Relaxed structures from a DFT study of Te on Si's site at the intrinsic stacking fault on (111) in SiC (F-43m)

They can include metastable forms, forms that only their symmetry keeps from distorting, and reference structures, such as a clean host or a free molecule. Many lattices were held, and may come from another functional. Learned potentials proposed many of the starting structures, and made any amorphous part.

A periodic cell with the fault and a point defect at one site (132 C, 131 Si and 1 Te atoms), relaxed in r2SCAN:
264
Lattice="9.2362 -5.3325 0 0 10.6651 0 0 0 27.6685" pbc="T T T"
Si 7.675 -2.604 0.003
Si 3.147 -0.017 0.006
Si 7.647 2.613 0.002
Si 1.56 2.731 0.006
Si 6.087 5.314 0.002
Si 1.583 7.947 0.002
C 4.621 -2.667 1.88
C 7.699 -2.667 1.881
C 3.085 0.001 1.883
C 6.161 -0.001 1.879
C 1.545 2.669 1.883
C 4.621 2.666 1.879
C 7.7 2.665 1.88
C 0.002 5.333 1.88
C 3.081 5.333 1.879
C 6.159 5.333 1.88
C 1.541 7.998 1.881
C 0.009 0.003 2.045
Si 6.156 -3.553 2.517
Si 4.631 -0.892 2.518
Si 7.7 -0.88 2.517
Si 3.087 1.781 2.518
Si 6.154 1.772 2.517
Si 4.614 4.441 2.517
Si 1.544 4.455 2.518
Si 0.003 7.106 2.517
Si 3.089 7.106 2.517
Si 1.594 -0.915 2.559
Si 0.006 1.835 2.558
Si 7.654 4.417 2.556
C 6.164 -3.554 4.397
C 1.553 -0.891 4.419
C 4.626 -0.888 4.398
C 7.704 -0.886 4.398
C 0.007 1.788 4.419
C 3.085 1.78 4.397
C 6.163 1.78 4.397
C 1.545 4.448 4.398
C 4.624 4.445 4.397
C 7.698 4.443 4.417
C 0.006 7.113 4.397
C 3.086 7.112 4.398
Si 7.699 -4.438 5.036
Si 3.095 -1.781 5.039
Si 6.166 -1.775 5.028
Si 1.551 0.894 5.036
Si 4.625 0.89 5.028
Si 7.703 0.892 5.028
Si 0.006 3.568 5.039
Si 3.084 3.558 5.028
Si 6.156 3.552 5.037
Si 1.547 6.225 5.028
Si 4.625 6.222 5.027
Si 0.008 8.884 5.036
C 7.704 -4.441 6.915
C 3.09 -1.776 6.917
C 6.166 -1.775 6.911
C 1.548 0.892 6.915
C 4.625 0.891 6.911
C 7.704 0.892 6.911
C 0.008 3.561 6.917
C 3.086 3.558 6.911
C 6.163 3.557 6.916
C 1.547 6.225 6.911
C 4.626 6.224 6.911
C 0.008 8.89 6.915
Si 4.628 -2.665 7.541
Si 7.704 -2.662 7.54
Si 0.008 0.003 7.54
Si 3.088 0.002 7.541
Si 6.165 0.003 7.538
Si 1.547 2.671 7.541
Si 4.623 2.668 7.54
Si 7.704 2.669 7.54
Si 0.008 5.338 7.541
Si 3.086 5.335 7.538
Si 6.164 5.335 7.54
Si 1.548 8.001 7.541
C 4.627 -2.664 9.425
C 7.704 -2.663 9.424
C 0.008 0.003 9.424
C 3.087 0.003 9.424
C 6.165 0.003 9.423
C 1.547 2.669 9.424
C 4.625 2.668 9.424
C 7.704 2.669 9.424
C 0.008 5.337 9.425
C 3.086 5.335 9.423
C 6.165 5.335 9.424
C 1.547 8.002 9.424
Si 6.165 -3.553 10.05
Si 1.547 -0.886 10.049
Si 4.626 -0.886 10.049
Si 7.704 -0.886 10.049
Si 0.007 1.78 10.049
Si 3.086 1.78 10.049
Si 6.164 1.78 10.048
Si 1.547 4.447 10.049
Si 4.625 4.446 10.049
Si 7.704 4.446 10.049
Si 0.007 7.113 10.049
Si 3.087 7.112 10.049
C 6.164 -3.553 11.934
C 1.545 -0.887 11.934
C 4.624 -0.887 11.934
C 7.703 -0.887 11.934
C 0.006 1.779 11.934
C 3.084 1.779 11.934
C 6.163 1.779 11.934
C 1.545 4.446 11.934
C 4.624 4.445 11.934
C 7.703 4.446 11.934
C 0.006 7.112 11.934
C 3.085 7.112 11.934
Si 7.702 -4.442 12.564
Si 3.084 -1.776 12.563
Si 6.163 -1.776 12.564
Si 1.545 0.89 12.563
Si 4.623 0.89 12.563
Si 7.702 0.89 12.563
Si 0.005 3.557 12.563
Si 3.084 3.556 12.563
Si 6.163 3.557 12.563
Si 1.545 6.223 12.563
Si 4.623 6.223 12.563
Si 0.005 8.889 12.563
C 7.7 -4.444 14.454
C 3.082 -1.777 14.454
C 6.161 -1.777 14.454
C 1.543 0.889 14.454
C 4.621 0.889 14.454
C 7.7 0.889 14.454
C 0.003 3.555 14.454
C 3.082 3.555 14.454
C 6.16 3.555 14.454
C 1.542 6.221 14.454
C 4.621 6.221 14.454
C 0.003 8.888 14.454
Si 6.16 -3.555 15.082
Si 1.542 -0.889 15.082
Si 4.621 -0.889 15.082
Si 7.699 -0.889 15.082
Si 0.003 1.777 15.082
Si 3.081 1.777 15.082
Si 6.16 1.777 15.082
Si 1.542 4.444 15.082
Si 4.62 4.444 15.082
Si 7.699 4.444 15.082
Si 0.003 7.11 15.082
Si 3.081 7.11 15.082
C 4.618 -0.89 16.973
C 7.697 -0.89 16.973
C 0 1.776 16.972
C 3.079 1.776 16.973
C 6.157 1.776 16.973
C 1.539 4.442 16.973
C 4.618 4.442 16.973
C 7.697 4.442 16.972
C 0 7.109 16.973
C 3.078 7.109 16.973
C 6.157 7.109 16.973
C 1.539 9.775 16.972
Si 6.157 -1.779 17.597
Si 1.539 0.887 17.596
Si 4.618 0.887 17.597
Si 7.696 0.887 17.597
Si -0.001 3.553 17.596
Si 3.078 3.554 17.597
Si 6.157 3.553 17.596
Si 1.539 6.22 17.597
Si 4.617 6.22 17.597
Si 7.696 6.22 17.596
Si 0 8.886 17.596
Si 3.078 8.886 17.596
C 6.154 -1.781 19.483
C 9.233 -1.782 19.481
C 1.536 0.885 19.483
C 4.616 0.886 19.483
C 7.694 0.885 19.483
C 3.076 3.552 19.483
C 6.155 3.552 19.481
C 9.233 3.552 19.482
C 1.536 6.218 19.483
C 4.614 6.218 19.483
C 7.694 6.218 19.482
C 3.075 8.885 19.481
Si 7.693 -2.67 20.106
Si 3.076 -0.003 20.107
Si 6.154 -0.004 20.109
Si 9.233 -0.006 20.106
Si 1.536 2.663 20.106
Si 4.616 2.664 20.106
Si 7.693 2.662 20.106
Si 3.075 5.329 20.109
Si 6.154 5.329 20.106
Si 9.233 5.329 20.106
Si 1.536 7.995 20.106
Si 4.613 7.997 20.106
C 7.691 -2.671 21.994
C 3.075 -0.003 21.996
C 6.153 -0.005 21.997
C 9.232 -0.01 21.992
C 1.536 2.662 21.995
C 4.618 2.664 21.993
C 7.693 2.66 21.994
C 3.074 5.328 21.997
C 6.151 5.329 21.994
C 9.231 5.328 21.995
C 1.534 7.993 21.995
C 4.608 7.997 21.992
Si 9.232 -3.558 22.611
Si 4.613 -0.892 22.621
Si 7.692 -0.894 22.62
Si 3.081 1.777 22.611
Si 6.154 1.772 22.62
Si 9.231 1.765 22.608
Si 1.536 4.439 22.62
Si 4.614 4.441 22.62
Si 7.69 4.438 22.609
Si 3.073 7.106 22.62
Si 6.145 7.11 22.608
Si 1.536 9.771 22.611
C 9.232 -3.559 24.511
C 4.611 -0.89 24.511
C 7.692 -0.897 24.51
C 3.09 1.782 24.499
C 6.157 1.773 24.51
C 9.231 1.755 24.496
C 1.536 4.437 24.511
C 4.615 4.442 24.51
C 7.69 4.438 24.508
C 3.07 7.107 24.51
C 6.137 7.115 24.496
C 1.535 9.772 24.511
Si 6.149 -1.776 25.133
Si 9.233 -1.776 25.136
Si 1.558 0.898 25.074
Si 4.622 0.885 25.135
Si 7.69 0.878 25.134
Si 6.148 3.548 25.135
Si 9.23 3.525 25.07
Si 3.079 3.558 25.135
Si 1.538 6.211 25.133
Si 4.606 6.218 25.133
Si 7.669 6.229 25.07
Si 3.079 8.881 25.136
C 6.14 -1.771 27.024
C 9.235 -1.784 27.028
C 4.635 0.893 27.026
C 7.692 0.866 27.025
C 1.674 0.965 26.981
C 9.228 3.399 26.971
C 3.092 3.565 27.026
C 6.155 3.552 27.027
C 1.537 6.201 27.024
C 4.597 6.226 27.025
C 7.558 6.291 26.971
C 3.074 8.887 27.029
Si 6.157 -0.004 27.663
Si 9.234 -0.003 27.665
Si 4.616 2.664 27.664
Si 3.076 5.332 27.663
Te 9.234 5.33 27.663
Si 4.616 7.996 27.665
